Relaxed surfaces of CoCu2Ga7 (P4/mnc)

Miller indices refer to the conventional cell with roughly a = 6.4 Å, c = 15.0 Å. A slab's termination, or an adsorbate's site, needn't be the most stable one. Unless it was free, the lattice is the bulk crystal's, which may come from another functional.

A (001) slab with H added as an adsorbate (4 Co, 8 Cu, 28 Ga and 1 H atoms), relaxed in r2SCAN with the first 20 atoms held:
41
Lattice="6.2765 0 0 0 6.2765 0 0 0 27.9246" pbc="T T F"
Ga 0 0 5.664
Ga 3.928 1.435 6.106
Ga 1.435 2.348 6.106
Ga 4.841 3.928 6.106
Ga 2.348 4.841 6.106
Cu 1.768 0.45 7.797
Cu 5.827 1.768 7.797
Cu 0.45 4.508 7.797
Cu 4.508 5.827 7.797
Ga 3.702 1.35 9.199
Ga 1.35 2.575 9.199
Ga 4.927 3.702 9.199
Ga 2.575 4.927 9.199
Ga 0 0 9.752
Co 3.138 3.138 10.8
Ga 2.198 0.94 11.494
Ga 5.336 2.198 11.494
Ga 0.94 4.078 11.494
Ga 4.078 5.336 11.494
Co 0 0 12.188
Ga 3.137 3.138 13.209
Ga 4.451 0.545 13.737
Ga 0.545 1.826 13.736
Ga 5.73 4.452 13.738
Ga 1.824 5.731 13.738
Cu 2.59 1.437 15.186
Cu 4.837 2.591 15.183
Cu 1.437 3.684 15.187
Cu 3.683 4.838 15.184
Ga 4.427 0.485 16.633
Ga 0.483 1.846 16.632
Ga 5.789 4.426 16.635
Ga 1.848 5.79 16.636
Ga 3.138 3.138 17.092
Co 6.275 6.275 18.212
Ga 1.533 1.549 19.2
Ga 4.725 1.534 19.201
Ga 1.548 4.74 19.201
Ga 4.739 4.726 19.201
Co 3.137 3.137 19.443
H 3.137 3.134 20.924

A (001) slab with H added as an adsorbate (4 Co, 8 Cu, 28 Ga and 1 H atoms), relaxed in r2SCAN with the first 20 atoms held:
41
Lattice="6.2765 0 0 0 6.2765 0 0 0 27.9246" pbc="T T F"
Co 3.138 3.138 6.013
Ga 1.519 1.538 6.168
Ga 4.738 1.519 6.168
Ga 4.758 4.738 6.168
Ga 1.538 4.758 6.168
Co 0 0 7.208
Ga 3.138 3.138 8.3
Ga 4.419 0.501 8.738
Ga 0.501 1.857 8.738
Ga 5.776 4.419 8.738
Ga 1.857 5.776 8.738
Cu 2.596 1.428 10.222
Cu 4.848 2.596 10.222
Cu 1.428 3.68 10.222
Cu 3.68 4.848 10.222
Ga 4.434 0.543 11.688
Ga 0.543 1.843 11.688
Ga 5.734 4.434 11.688
Ga 1.843 5.734 11.688
Ga 3.138 3.138 12.188
Co 0 0 13.196
Ga 2.189 0.951 13.938
Ga 5.326 2.189 13.938
Ga 0.951 4.087 13.938
Ga 4.087 5.326 13.938
Co 3.138 3.138 14.61
Ga 0 0 15.617
Ga 3.69 1.35 16.227
Ga 1.35 2.587 16.227
Ga 4.926 3.69 16.227
Ga 2.587 4.926 16.227
Cu 1.726 0.522 17.613
Cu 5.754 1.726 17.613
Cu 0.522 4.55 17.613
Cu 4.55 5.754 17.613
Ga 3.661 1.363 19.161
Ga 1.363 2.615 19.161
Ga 4.913 3.661 19.161
Ga 2.615 4.913 19.161
Ga 0 0 19.384
H 0 0 20.929

A (001) slab (4 Co, 8 Cu and 28 Ga atoms), relaxed in r2SCAN with the first 20 atoms held:
40
Lattice="6.2765 0 0 0 6.2765 0 0 0 27.9246" pbc="T T F"
Ga 0 0 5.664
Ga 3.928 1.435 6.106
Ga 1.435 2.348 6.106
Ga 4.841 3.928 6.106
Ga 2.348 4.841 6.106
Cu 1.768 0.45 7.797
Cu 5.827 1.768 7.797
Cu 0.45 4.508 7.797
Cu 4.508 5.827 7.797
Ga 3.702 1.35 9.199
Ga 1.35 2.575 9.199
Ga 4.927 3.702 9.199
Ga 2.575 4.927 9.199
Ga 0 0 9.752
Co 3.138 3.138 10.8
Ga 2.198 0.94 11.494
Ga 5.336 2.198 11.494
Ga 0.94 4.078 11.494
Ga 4.078 5.336 11.494
Co 0 0 12.188
Ga 3.138 3.138 13.215
Ga 4.453 0.551 13.742
Ga 0.55 1.823 13.742
Ga 5.726 4.454 13.742
Ga 1.823 5.726 13.742
Cu 2.608 1.422 15.196
Cu 4.855 2.608 15.195
Cu 1.422 3.669 15.196
Cu 3.669 4.855 15.195
Ga 4.42 0.503 16.679
Ga 0.503 1.856 16.679
Ga 5.773 4.42 16.68
Ga 1.857 5.774 16.68
Ga 3.139 3.138 17.115
Co 0 0 18.204
Ga 1.52 1.539 19.246
Ga 4.738 1.52 19.247
Ga 4.757 4.738 19.247
Ga 1.539 4.757 19.246
Co 3.139 3.138 19.401

A (001) slab with CH3 added as an adsorbate (1 C, 4 Co, 8 Cu, 28 Ga and 3 H atoms), relaxed in r2SCAN with the first 20 atoms held:
44
Lattice="6.2765 0 0 0 6.2765 0 0 0 27.9246" pbc="T T F"
Ga 0 0 5.664
Ga 3.928 1.435 6.106
Ga 1.435 2.348 6.106
Ga 4.841 3.928 6.106
Ga 2.348 4.841 6.106
Cu 1.768 0.45 7.797
Cu 5.827 1.768 7.797
Cu 0.45 4.508 7.797
Cu 4.508 5.827 7.797
Ga 3.702 1.35 9.199
Ga 1.35 2.575 9.199
Ga 4.927 3.702 9.199
Ga 2.575 4.927 9.199
Ga 0 0 9.752
Co 3.138 3.138 10.8
Ga 2.198 0.94 11.494
Ga 5.336 2.198 11.494
Ga 0.94 4.078 11.494
Ga 4.078 5.336 11.494
Co 0 0 12.188
Ga 3.138 3.138 13.208
Ga 4.45 0.546 13.735
Ga 0.545 1.826 13.736
Ga 5.73 4.45 13.734
Ga 1.826 5.731 13.735
Cu 2.593 1.443 15.185
Cu 4.834 2.594 15.185
Cu 1.442 3.683 15.184
Cu 3.682 4.834 15.184
Ga 4.428 0.49 16.619
Ga 0.49 1.851 16.623
Ga 5.786 4.429 16.618
Ga 1.85 5.786 16.621
Ga 3.137 3.141 17.132
Co 0 6.275 18.173
Ga 1.542 1.541 19.163
Ga 4.723 1.531 19.16
Ga 1.551 4.745 19.168
Ga 4.757 4.712 19.166
Co 3.136 3.141 19.539
C 3.111 3.167 21.558
H 2.133 2.872 21.938
H 3.332 4.165 21.936
H 3.854 2.48 21.96

A (001) slab with CH3 added as an adsorbate (1 C, 4 Co, 8 Cu, 28 Ga and 3 H atoms), relaxed in r2SCAN with the first 20 atoms held:
44
Lattice="6.2765 0 0 0 6.2765 0 0 0 27.9246" pbc="T T F"
Co 3.138 3.138 6.013
Ga 1.519 1.538 6.168
Ga 4.738 1.519 6.168
Ga 4.758 4.738 6.168
Ga 1.538 4.758 6.168
Co 0 0 7.208
Ga 3.138 3.138 8.3
Ga 4.419 0.501 8.738
Ga 0.501 1.857 8.738
Ga 5.776 4.419 8.738
Ga 1.857 5.776 8.738
Cu 2.596 1.428 10.222
Cu 4.848 2.596 10.222
Cu 1.428 3.68 10.222
Cu 3.68 4.848 10.222
Ga 4.434 0.543 11.688
Ga 0.543 1.843 11.688
Ga 5.734 4.434 11.688
Ga 1.843 5.734 11.688
Ga 3.138 3.138 12.188
Co 0 0.001 13.196
Ga 2.187 0.958 13.933
Ga 5.32 2.192 13.933
Ga 0.952 4.088 13.938
Ga 4.083 5.326 13.938
Co 3.136 3.14 14.608
Ga 6.272 6.273 15.617
Ga 3.688 1.335 16.217
Ga 1.345 2.589 16.226
Ga 4.933 3.684 16.223
Ga 2.593 4.924 16.233
Cu 1.705 0.53 17.606
Cu 5.739 1.705 17.618
Cu 0.53 4.567 17.623
Cu 4.566 5.738 17.636
Ga 3.627 1.363 19.124
Ga 1.35 2.641 19.138
Ga 4.913 3.635 19.137
Ga 2.632 4.925 19.15
Ga 0.014 0.009 19.438
C 0.036 0.02 21.416
H 0.969 0.455 21.77
H 5.478 0.609 21.792
H 6.228 5.277 21.79

A (001) slab (4 Co, 8 Cu and 28 Ga atoms), relaxed in r2SCAN with the first 20 atoms held:
40
Lattice="6.2765 0 0 0 6.2765 0 0 0 27.9246" pbc="T T F"
Co 3.138 3.138 6.013
Ga 1.519 1.538 6.168
Ga 4.738 1.519 6.168
Ga 4.758 4.738 6.168
Ga 1.538 4.758 6.168
Co 0 0 7.208
Ga 3.138 3.138 8.3
Ga 4.419 0.501 8.738
Ga 0.501 1.857 8.738
Ga 5.776 4.419 8.738
Ga 1.857 5.776 8.738
Cu 2.596 1.428 10.222
Cu 4.848 2.596 10.222
Cu 1.428 3.68 10.222
Cu 3.68 4.848 10.222
Ga 4.434 0.543 11.688
Ga 0.543 1.843 11.688
Ga 5.734 4.434 11.688
Ga 1.843 5.734 11.688
Ga 3.138 3.138 12.188
Co 0 0 13.194
Ga 2.175 0.949 13.953
Ga 5.329 2.177 13.953
Ga 0.946 4.1 13.954
Ga 4.099 5.331 13.953
Co 3.138 3.14 14.619
Ga 6.275 0.003 15.653
Ga 3.705 1.363 16.23
Ga 1.361 2.575 16.234
Ga 4.915 3.708 16.232
Ga 2.57 4.919 16.232
Cu 1.773 0.437 17.621
Cu 5.844 1.776 17.619
Cu 0.431 4.513 17.618
Cu 4.503 5.849 17.621
Ga 3.97 1.475 19.32
Ga 1.469 2.31 19.323
Ga 4.808 3.976 19.322
Ga 2.304 4.811 19.324
Ga 6.274 0.008 19.747
